Relaxed structures from a DFT study of these cases:
- a Si dangling bond (backed by two Si and one O) with B in place of the Si near the interface of Al2O3 on Si(001)
- a Si dangling bond (backed by two Si and one O) near the interface of Al2O3 on Si(001)

They can include metastable forms and reference structures, such as a clean host or a free molecule. Learned potentials proposed many of the starting structures, and made any amorphous part.

A periodic cell (Al54BH3O93Si103, charge -1, net moment 1 μB), relaxed in r2SCAN:
254
Lattice="10.8885 0 0 0 10.8885 0 0.0498 0.3116 31.9149" pbc="T T T"
O 4.05 7.058 0.119
Si 0.223 5.443 0.366
Si 8.416 2.587 0.529
Si 5.107 5.866 0.519
Si 6.041 10.415 0.489
Si 7.764 8.742 0.63
Si 10.764 0.45 0.661
Si 3.071 8.252 0.687
B 2.852 2.808 1.091
Si 6.902 1.339 1.816
Si 4.024 4.205 1.841
Si 9.665 4.178 1.792
Si 6.819 6.942 1.828
Si 1.389 6.986 1.773
Si 1.513 1.605 1.916
Si 9.531 9.702 1.865
Si 4.342 9.67 1.982
Si 5.522 2.824 3.106
Si 8.265 5.569 3.107
Si 2.874 0.151 3.213
Si 2.712 5.614 3.22
Si 0.059 8.32 3.162
Si 8.23 0.131 3.324
Si 0.04 2.86 3.284
Si 5.564 8.251 3.353
Si 6.882 4.213 4.488
Si 9.581 6.949 4.534
Si 1.438 9.679 4.532
Si 4.187 1.529 4.578
Si 9.589 1.504 4.646
Si 1.405 4.245 4.61
Si 4.11 6.921 4.61
Si 6.902 9.634 4.681
Si 0.091 0.132 5.94
Si 2.795 2.874 5.936
Si 8.205 2.883 5.942
Si 0.045 5.608 5.945
Si 5.514 5.553 5.904
Si 2.772 8.318 5.938
Si 5.514 0.149 5.97
Si 8.268 8.276 5.988
Si 1.435 1.502 7.308
Si 6.871 1.516 7.332
Si 4.16 4.223 7.295
Si 9.574 4.241 7.308
Si 6.861 6.917 7.305
Si 1.418 6.963 7.315
Si 4.13 9.669 7.313
Si 9.628 9.666 7.316
Si 2.774 0.133 8.682
Si 8.256 0.142 8.669
Si 0.05 2.861 8.661
Si 5.497 2.879 8.677
Si 2.801 5.59 8.654
Si 8.223 5.584 8.686
Si 0.076 8.323 8.689
Si 5.503 8.299 8.663
Si 4.138 1.505 10.016
Si 1.423 4.23 10.007
Si 6.866 4.225 10.049
Si 4.154 6.937 10.049
Si 9.583 6.978 10.028
Si 6.884 9.664 10.019
Si 9.59 1.504 10.068
Si 1.413 9.674 10.074
Si 5.538 0.173 11.351
Si 2.762 2.845 11.368
Si 8.192 2.852 11.425
Si 0.061 5.611 11.351
Si 5.552 5.607 11.427
Si 2.78 8.293 11.406
Si 8.228 8.316 11.421
Si 0.046 0.137 11.458
Si 4.179 4.171 12.684
Si 9.555 4.288 12.694
Si 4.197 9.686 12.667
Si 1.418 1.519 12.795
Si 6.843 1.48 12.828
Si 1.396 6.931 12.767
Si 6.917 6.963 12.842
Si 9.534 9.68 12.838
Si 10.852 2.936 14.047
Si 2.836 5.515 13.996
Si 5.542 8.42 14.098
Si 2.869 10.996 14.057
Si 5.463 2.858 14.169
Si 8.286 5.566 14.218
Si 10.893 8.277 14.154
Si 8.158 0.142 14.27
Si 4.163 6.966 15.255
Si 1.449 4.19 15.351
Si 1.451 9.675 15.362
Si 9.505 1.653 15.517
Si 6.848 4.188 15.542
Si 4.102 1.478 15.572
Si 9.605 6.947 15.669
Si 6.767 9.688 15.722
Si 0.465 0.6 16.413
Si 2.152 2.29 16.582
Si 5.7 5.896 16.646
Si 2.688 8.137 16.611
Si 0.525 5.81 16.737
Si 7.98 8.102 17.02
Si 5.588 0.44 17.119
Si 7.971 2.717 17.063
O 1.58 7.02 17.139
O 6.86 6.905 17.278
O 6.966 1.385 17.526
H 0.139 0.312 17.838
H 4.913 5.347 17.768
O 3.607 8.711 17.795
O 2.166 2.37 18.242
O 0.433 5.042 18.174
O 8.532 8.756 18.38
O 8.333 3.333 18.487
O 5.178 0.392 18.754
Al 1.603 0.866 19.294
Al 0.992 3.646 19.273
O 1.501 10.042 19.275
Al 7.015 0.876 19.442
Al 3.743 8.258 19.458
O 8.774 0.597 19.613
O 5.441 7.603 19.61
O 0.323 2.048 19.704
O 2.432 4.67 19.656
O 5.341 4.724 19.834
Al 1.138 6.067 19.753
O 7.917 5.582 19.882
Al 8.647 9.602 19.939
O 2.247 7.481 19.992
Al 6.252 6.131 20.071
O 10.687 7.239 20.082
Al 7.696 3.752 20.181
O 6.594 2.312 20.322
O 6.913 10.133 20.304
Al 0.86 8.797 20.359
Al 4.407 0.221 20.453
O 2.862 1.067 20.537
O 0.131 4.741 20.519
Al 3.859 4.433 20.618
Al 9.824 1.56 20.66
Al 9.162 6.562 20.732
O 4.28 9.404 20.697
O 10.174 9.64 20.804
Al 6.021 8.701 20.977
O 8.11 8.073 21.088
O 9.096 3.097 21.203
O 4.115 3.028 21.659
O 6.125 6.618 21.805
O 5.267 0.73 21.917
O 3.421 5.519 22.035
O 10.588 0.907 22.082
Al 2.698 1.993 22.051
Al 5.851 2.514 22.096
O 6.95 4.055 22.067
O 1.371 9.214 22.121
O 1.481 3.283 22.233
Al 10.532 4.372 22.174
O 9.109 5.643 22.274
Al 10.612 10.007 22.533
O 6.216 9.137 22.733
Al 4.681 6.463 22.782
O 7.394 1.665 22.917
Al 8.21 8.415 22.891
Al 6.69 10.93 22.903
Al 8.348 3.122 23.005
Al 2.197 4.688 23.023
O 0.738 5.636 23.067
Al 7.242 5.56 23.133
O 10 8.287 23.188
O 8.365 10.195 23.224
O 2.064 1.001 23.338
O 3.986 7.952 23.261
Al 2.433 8.753 23.407
O 10.094 3.128 23.503
Al 0.319 1.683 23.65
O 5.351 2.766 23.985
O 5.501 5.553 24.005
Al 10.902 6.987 23.984
O 7.645 7.147 23.982
O 7.972 4.341 24.348
Al 4.979 9.203 24.255
O 10.694 10.811 24.276
O 2.989 4.059 24.434
O 5.797 10.83 24.507
O 1.471 7.857 24.599
O 3.239 9.839 24.586
Al 4.744 4.211 24.762
Al 9.071 10.491 24.846
Al 2.212 0.438 25.083
Al 5.135 1.435 25.085
O 1.018 1.982 25.402
O 10.241 6.157 25.381
O 3.492 1.55 25.594
Al 8.855 5.09 25.641
O 5.641 8.278 25.637
Al 7.346 7.696 25.671
O 8.512 9.06 25.699
Al 2.29 3.135 25.913
O 8.519 0.637 26.177
Al 1.941 8.385 26.263
O 1.486 10.188 26.43
O 4.491 4.418 26.527
O 1.788 4.914 26.491
O 7.69 6.119 26.473
O 5.88 2.05 26.584
O 3.399 7.395 26.837
O 9.86 4.285 26.895
Al 0.28 5.714 26.966
Al 7.358 1.408 27.213
Al 3.263 5.631 27.169
O 0.709 7.518 27.191
Al 5.113 8.111 27.42
Al 8.206 9.779 27.366
O 2.85 2.815 27.625
O 7.19 8.326 27.641
Al 4.701 2.881 27.689
Al 0.451 10.918 27.717
O 9.941 9.789 27.924
Al 9.702 3.033 28.075
O 7.991 2.666 28.224
Al 7.553 6.638 28.194
O 7.046 10.911 28.231
O 5.63 6.586 28.318
O 10.639 1.564 28.373
O 4.648 9.457 28.363
Al 10.597 8.188 28.493
O 9.318 7.028 28.62
O 0.484 5.412 28.799
O 4.463 1.391 28.86
Al 2.722 1.677 28.946
O 1.837 11.039 28.909
O 5.588 3.805 28.958
O 3.25 5.292 28.986
Al 5.433 10.772 29.122
O 7.938 5.233 29.269
Al 4.976 5.411 29.432
Al 7.253 3.658 29.54
O 9.975 3.586 29.746
Al 9.723 5.529 29.651
Al 1.748 4.629 29.774
O 0.616 8.647 29.836
O 1.712 2.782 29.968
Al 10.927 2.113 30.185
Al 1.486 9.992 30.321
O 5.741 10.863 30.841
O 0.468 0.449 31.024
O 5.585 5.55 31.023
O 7.564 3.166 31.15
O 10.023 6.199 31.231
H 8.227 8.693 31.157
O 1.483 4.997 31.474
O 2.689 9.602 31.452
O 9.825 1.974 31.878

A periodic cell (Al54BH3O93Si103, charge -1, net moment 1 μB), relaxed in r2SCAN:
254
Lattice="10.8885 0 0 0 10.8885 0 0.0498 0.3116 31.9149" pbc="T T T"
O 4.053 7.098 0.063
Si 8.388 2.567 0.529
Si 0.244 5.345 0.518
Si 5.089 5.898 0.526
Si 6.036 10.416 0.485
Si 7.764 8.761 0.634
Si 10.762 0.49 0.684
Si 3.078 8.274 0.669
B 2.286 3.467 0.801
Si 3.915 4.239 1.74
Si 6.864 1.347 1.819
Si 1.512 1.808 1.753
Si 9.594 4.154 1.848
Si 1.418 6.987 1.783
Si 6.792 6.979 1.833
Si 9.524 9.731 1.868
Si 4.316 9.713 1.973
Si 5.436 2.873 3.022
Si 2.821 0.282 3.089
Si 8.22 5.603 3.119
Si 0.046 8.334 3.143
Si 2.737 5.633 3.231
Si 8.209 0.152 3.326
Si 0.03 2.851 3.281
Si 5.538 8.295 3.356
Si 4.152 1.565 4.534
Si 6.813 4.23 4.45
Si 9.567 6.973 4.527
Si 1.431 9.755 4.457
Si 1.386 4.269 4.591
Si 4.098 6.967 4.626
Si 9.561 1.526 4.652
Si 6.882 9.663 4.683
Si 0.073 0.149 5.921
Si 5.482 0.188 5.942
Si 2.773 2.898 5.92
Si 8.161 2.916 5.915
Si 0.03 5.63 5.934
Si 5.494 5.582 5.901
Si 2.746 8.387 5.903
Si 8.251 8.299 5.981
Si 1.417 1.521 7.291
Si 6.842 1.546 7.313
Si 4.137 4.246 7.283
Si 9.546 4.263 7.286
Si 6.848 6.936 7.298
Si 1.403 7.007 7.284
Si 4.109 9.707 7.297
Si 9.615 9.688 7.304
Si 8.236 0.168 8.649
Si 0.027 2.882 8.64
Si 2.781 5.624 8.632
Si 5.484 8.326 8.644
Si 2.756 0.161 8.676
Si 5.476 2.904 8.669
Si 8.21 5.605 8.68
Si 0.061 8.344 8.679
Si 4.122 1.528 10.01
Si 6.852 4.244 10.041
Si 1.404 4.255 9.986
Si 4.139 6.959 10.034
Si 9.572 6.997 10.021
Si 6.87 9.685 10.004
Si 9.573 1.524 10.054
Si 1.4 9.693 10.065
Si 5.525 0.192 11.341
Si 0.048 5.628 11.343
Si 0.032 0.156 11.448
Si 2.746 2.871 11.355
Si 8.18 2.87 11.416
Si 5.538 5.627 11.416
Si 2.768 8.31 11.397
Si 8.215 8.335 11.41
Si 4.168 4.189 12.676
Si 9.545 4.302 12.688
Si 4.189 9.701 12.658
Si 1.408 1.536 12.784
Si 6.833 1.495 12.82
Si 1.388 6.945 12.76
Si 6.908 6.979 12.834
Si 9.526 9.694 12.831
Si 10.844 2.95 14.042
Si 2.827 5.53 13.993
Si 2.862 11.011 14.048
Si 5.534 8.432 14.091
Si 5.455 2.872 14.163
Si 8.276 5.579 14.214
Si 10.887 8.289 14.15
Si 8.15 0.155 14.263
Si 1.446 4.198 15.349
Si 4.16 6.976 15.252
Si 1.45 9.684 15.358
Si 9.502 1.662 15.512
Si 6.841 4.196 15.543
Si 4.101 1.486 15.567
Si 9.603 6.952 15.668
Si 6.766 9.693 15.716
Si 0.464 0.609 16.407
Si 2.153 2.296 16.576
Si 5.695 5.907 16.646
Si 2.688 8.145 16.612
Si 0.526 5.815 16.74
Si 7.979 8.105 17.019
Si 5.59 0.44 17.114
Si 7.969 2.72 17.061
O 1.578 7.029 17.14
O 6.857 6.913 17.281
O 6.968 1.384 17.527
H 0.145 0.321 17.834
H 4.905 5.364 17.77
O 3.61 8.707 17.802
O 2.166 2.368 18.24
O 0.448 5.045 18.182
O 8.531 8.753 18.384
O 8.334 3.325 18.491
O 5.189 0.382 18.755
Al 1.608 0.856 19.289
Al 1.005 3.635 19.271
O 1.498 10.032 19.281
Al 7.024 0.866 19.438
Al 3.75 8.245 19.462
O 8.784 0.584 19.616
O 5.446 7.587 19.627
O 0.333 2.039 19.711
O 2.444 4.657 19.665
O 5.357 4.704 19.843
Al 1.146 6.053 19.759
O 7.926 5.568 19.891
Al 8.655 9.592 19.944
O 2.255 7.468 19.998
Al 6.261 6.115 20.081
O 10.695 7.223 20.093
Al 7.699 3.738 20.184
O 6.603 2.294 20.332
O 6.92 10.125 20.316
Al 0.866 8.783 20.364
Al 4.418 0.211 20.452
O 2.872 1.055 20.532
O 0.146 4.723 20.526
Al 3.872 4.416 20.624
Al 9.834 1.547 20.663
Al 9.168 6.549 20.739
O 4.287 9.394 20.7
O 10.179 9.622 20.814
Al 6.026 8.694 20.982
O 8.114 8.058 21.095
O 9.103 3.082 21.209
O 4.124 3.01 21.666
O 6.138 6.588 21.82
O 5.27 0.713 21.927
O 3.431 5.497 22.046
O 10.599 0.89 22.085
Al 2.711 1.969 22.053
Al 5.859 2.494 22.103
O 6.958 4.034 22.081
O 1.381 9.193 22.13
Al 10.536 4.356 22.178
O 1.488 3.252 22.254
O 9.119 5.629 22.282
Al 10.624 9.99 22.539
O 6.224 9.116 22.741
Al 4.693 6.439 22.794
O 7.401 1.646 22.928
Al 8.22 8.395 22.897
Al 6.698 10.91 22.908
Al 8.356 3.102 23.011
Al 2.206 4.663 23.032
Al 7.252 5.541 23.142
O 0.748 5.613 23.076
O 10.011 8.268 23.201
O 8.373 10.175 23.231
O 2.081 0.974 23.341
O 3.999 7.928 23.273
Al 2.446 8.731 23.414
O 10.101 3.111 23.51
Al 0.336 1.673 23.646
O 5.355 2.745 23.996
O 5.511 5.534 24.024
Al 10.916 6.966 23.993
O 7.659 7.128 23.993
Al 4.994 9.178 24.267
O 10.707 10.792 24.28
O 2.999 4.04 24.448
O 7.988 4.323 24.358
O 5.808 10.807 24.516
O 1.487 7.832 24.61
O 3.252 9.813 24.598
Al 4.753 4.191 24.776
Al 9.084 10.473 24.85
Al 2.218 0.412 25.084
Al 5.138 1.411 25.09
O 1.028 1.964 25.404
O 10.266 6.14 25.398
O 3.497 1.525 25.608
Al 8.881 5.07 25.646
Al 7.364 7.669 25.682
O 5.66 8.255 25.655
O 8.515 9.045 25.708
Al 2.302 3.111 25.921
O 8.547 0.626 26.18
Al 1.962 8.353 26.272
O 1.493 10.155 26.429
O 4.499 4.385 26.546
O 1.81 4.889 26.511
O 7.712 6.091 26.482
O 5.885 2.023 26.59
O 9.885 4.272 26.913
O 3.417 7.358 26.857
Al 0.306 5.688 26.99
Al 7.367 1.379 27.204
Al 3.281 5.597 27.203
O 0.744 7.483 27.222
Al 5.127 8.072 27.431
Al 8.22 9.746 27.379
O 2.851 2.79 27.641
Al 4.709 2.851 27.701
O 7.227 8.286 27.671
Al 0.452 10.876 27.708
O 9.954 9.741 27.934
Al 9.712 2.987 28.054
O 7.999 2.644 28.208
Al 7.584 6.598 28.207
O 7.059 10.882 28.224
O 5.646 6.545 28.319
O 10.636 1.517 28.36
O 4.667 9.423 28.365
Al 10.619 8.15 28.515
O 9.374 6.95 28.619
O 4.467 1.351 28.849
O 0.555 5.344 28.841
Al 2.726 1.613 28.931
O 1.823 10.99 28.91
O 5.6 3.775 28.971
O 3.271 5.243 29.041
Al 5.447 10.741 29.122
O 7.963 5.204 29.296
Al 7.269 3.627 29.533
Al 5.008 5.386 29.46
Al 9.771 5.455 29.649
O 9.986 3.539 29.725
Al 1.79 4.517 29.793
O 0.606 8.608 29.876
O 1.711 2.704 29.968
Al 10.902 2.05 30.179
Al 1.45 9.975 30.343
O 5.751 10.863 30.832
O 0.427 0.424 31.03
O 5.611 5.568 31.043
O 7.55 3.148 31.144
O 10.249 6.07 31.201
H 8.226 8.695 31.162
O 2.687 9.632 31.445
O 1.573 4.657 31.698
O 9.79 1.969 31.857

A periodic cell (Al54BH3O93Si103), relaxed in r2SCAN:
254
Lattice="10.8885 0 0 0 10.8885 0 0.0498 0.3116 31.9149" pbc="T T T"
O 4.034 7.106 0.067
Si 8.371 2.572 0.521
Si 0.196 5.375 0.544
Si 5.087 5.924 0.514
Si 6.027 10.419 0.474
Si 7.755 8.76 0.614
Si 10.727 0.487 0.669
Si 3.066 8.288 0.673
B 2.269 3.486 0.832
Si 3.955 4.228 1.744
Si 6.858 1.344 1.814
Si 1.492 1.763 1.784
Si 1.395 7.007 1.78
Si 6.793 6.984 1.825
Si 9.563 4.16 1.856
Si 9.512 9.718 1.858
Si 4.315 9.712 1.976
Si 5.44 2.847 3.05
Si 2.827 0.263 3.118
Si 8.201 5.606 3.131
Si 2.685 5.616 3.216
Si 0.028 8.336 3.153
Si 8.201 0.141 3.318
Si 0.018 2.875 3.291
Si 5.537 8.291 3.349
Si 6.814 4.218 4.462
Si 9.556 6.968 4.536
Si 1.425 9.737 4.468
Si 9.567 1.503 4.639
Si 4.147 1.554 4.555
Si 1.375 4.263 4.618
Si 4.101 6.935 4.594
Si 6.88 9.654 4.685
Si 0.073 0.137 5.927
Si 2.769 2.888 5.934
Si 8.172 2.901 5.911
Si 0.016 5.629 5.949
Si 5.486 5.564 5.902
Si 2.742 8.35 5.89
Si 5.482 0.173 5.951
Si 8.244 8.293 5.989
Si 1.41 1.51 7.299
Si 6.848 1.532 7.314
Si 4.132 4.238 7.293
Si 9.541 4.25 7.294
Si 6.84 6.926 7.3
Si 1.4 6.995 7.294
Si 4.108 9.68 7.289
Si 9.611 9.679 7.311
Si 0.023 2.87 8.649
Si 2.777 5.613 8.642
Si 2.754 0.14 8.669
Si 8.235 0.157 8.656
Si 5.479 2.892 8.667
Si 8.202 5.593 8.682
Si 0.058 8.337 8.684
Si 5.48 8.312 8.65
Si 4.122 1.51 10.003
Si 1.4 4.243 9.992
Si 6.847 4.233 10.046
Si 4.136 6.949 10.041
Si 9.568 6.985 10.021
Si 6.867 9.674 10.007
Si 9.57 1.513 10.062
Si 1.398 9.683 10.07
Si 5.523 0.181 11.342
Si 0.044 5.618 11.347
Si 2.745 2.855 11.353
Si 8.177 2.861 11.422
Si 5.534 5.616 11.422
Si 2.764 8.3 11.402
Si 8.213 8.325 11.413
Si 0.03 0.146 11.453
Si 4.162 4.177 12.677
Si 9.542 4.294 12.693
Si 4.187 9.691 12.661
Si 1.407 1.527 12.788
Si 6.83 1.485 12.823
Si 1.383 6.935 12.765
Si 6.906 6.969 12.838
Si 9.523 9.684 12.835
Si 10.844 2.942 14.045
Si 2.822 5.519 13.996
Si 2.859 11 14.049
Si 5.532 8.424 14.094
Si 5.45 2.863 14.162
Si 8.274 5.572 14.219
Si 10.882 8.278 14.156
Si 8.149 0.147 14.266
Si 4.156 6.968 15.252
Si 1.443 4.189 15.357
Si 1.445 9.676 15.359
Si 9.499 1.656 15.513
Si 6.834 4.191 15.539
Si 4.1 1.475 15.564
Si 9.601 6.943 15.677
Si 6.766 9.685 15.718
Si 0.458 0.6 16.41
Si 2.153 2.283 16.576
Si 5.69 5.9 16.648
Si 2.684 8.138 16.613
Si 0.524 5.806 16.753
Si 7.976 8.099 17.026
Si 5.591 0.433 17.112
Si 7.963 2.719 17.058
O 1.575 7.022 17.141
O 6.853 6.905 17.28
O 6.968 1.38 17.521
H 0.139 0.306 17.835
H 4.9 5.356 17.77
O 3.609 8.704 17.798
O 2.181 2.355 18.237
O 0.447 5.038 18.195
O 8.524 8.75 18.391
O 8.315 3.333 18.486
O 5.191 0.376 18.749
Al 1.615 0.849 19.295
Al 1.032 3.625 19.266
O 1.504 10.025 19.279
Al 7.025 0.872 19.435
Al 3.751 8.249 19.46
O 8.786 0.592 19.613
O 2.473 4.652 19.645
O 5.45 7.595 19.617
O 0.339 2.038 19.697
O 5.384 4.699 19.843
Al 1.159 6.043 19.771
O 7.929 5.583 19.886
Al 8.655 9.608 19.944
O 2.259 7.464 19.999
Al 6.264 6.128 20.071
O 10.699 7.209 20.102
Al 7.678 3.751 20.177
O 6.597 2.293 20.334
O 6.918 10.138 20.322
Al 4.43 0.204 20.447
Al 0.869 8.777 20.363
O 2.885 1.05 20.527
Al 3.889 4.415 20.615
O 0.208 4.694 20.555
Al 9.837 1.567 20.653
Al 9.152 6.582 20.735
O 4.29 9.391 20.704
O 10.182 9.621 20.812
Al 6.031 8.694 20.986
O 8.105 8.077 21.098
O 9.094 3.099 21.197
O 4.131 3.015 21.663
O 6.128 6.6 21.813
O 5.257 0.717 21.935
O 3.422 5.486 22.042
O 10.617 0.905 22.067
Al 2.757 1.936 22.064
Al 5.86 2.497 22.101
O 6.953 4.043 22.082
O 1.388 9.194 22.125
Al 10.499 4.383 22.177
O 1.496 3.176 22.338
O 9.112 5.651 22.272
Al 10.641 10.007 22.533
O 6.228 9.123 22.747
Al 4.679 6.443 22.785
O 7.391 1.654 22.93
Al 8.224 8.415 22.9
Al 6.693 10.916 22.914
Al 8.345 3.108 23.009
Al 2.199 4.642 23.032
O 0.743 5.6 23.079
Al 7.243 5.555 23.137
O 10.014 8.281 23.196
O 8.373 10.193 23.241
O 2.127 0.924 23.339
O 4 7.94 23.27
Al 2.446 8.741 23.416
O 10.086 3.13 23.497
Al 0.389 1.732 23.587
O 5.345 2.75 23.999
O 5.508 5.55 24.02
Al 10.919 6.973 23.978
O 7.665 7.138 23.988
Al 4.995 9.177 24.274
O 10.733 10.808 24.266
O 7.981 4.337 24.356
O 3.007 4.064 24.46
O 5.792 10.813 24.52
O 1.486 7.83 24.602
O 3.242 9.78 24.659
Al 4.76 4.203 24.773
Al 9.114 10.486 24.844
Al 2.206 0.419 25.086
Al 5.126 1.417 25.093
O 1.039 1.995 25.369
O 10.268 6.157 25.393
O 3.49 1.53 25.64
Al 8.883 5.085 25.636
Al 7.381 7.683 25.673
O 5.678 8.265 25.66
O 8.536 9.056 25.71
Al 2.305 3.127 25.917
O 8.568 0.628 26.192
Al 1.986 8.382 26.247
O 1.482 10.176 26.436
O 1.814 4.906 26.516
O 7.72 6.107 26.48
O 5.889 2.032 26.588
O 4.504 4.393 26.55
O 3.433 7.373 26.85
O 9.89 4.296 26.915
Al 0.311 5.718 26.969
Al 7.372 1.388 27.193
Al 3.291 5.619 27.183
O 0.768 7.505 27.218
Al 5.139 8.085 27.427
Al 8.232 9.762 27.373
O 2.833 2.819 27.663
Al 4.707 2.861 27.691
O 7.243 8.304 27.682
Al 0.448 10.886 27.705
Al 9.72 2.999 28.036
O 9.959 9.754 27.955
O 8.01 2.651 28.202
Al 7.597 6.614 28.199
O 7.063 10.898 28.224
O 5.661 6.559 28.318
O 10.659 1.539 28.356
O 4.67 9.427 28.373
Al 10.634 8.16 28.509
O 9.395 6.95 28.607
O 4.465 1.36 28.842
O 0.567 5.349 28.839
Al 2.729 1.612 28.924
O 1.816 10.997 28.921
O 5.603 3.779 28.97
O 3.284 5.261 29.037
Al 5.453 10.751 29.108
O 7.967 5.217 29.296
Al 5.024 5.396 29.444
Al 7.276 3.635 29.516
Al 9.778 5.456 29.626
O 9.996 3.544 29.72
Al 1.812 4.505 29.727
O 0.601 8.599 29.895
O 1.734 2.711 30.011
Al 10.907 2.057 30.164
Al 1.441 9.975 30.34
O 5.736 10.877 30.828
O 0.416 0.434 31.03
O 5.593 5.568 31.044
O 7.541 3.164 31.137
H 8.216 8.693 31.143
O 10.262 6.06 31.186
O 2.662 9.657 31.469
O 1.589 4.625 31.809
O 9.773 1.977 31.86
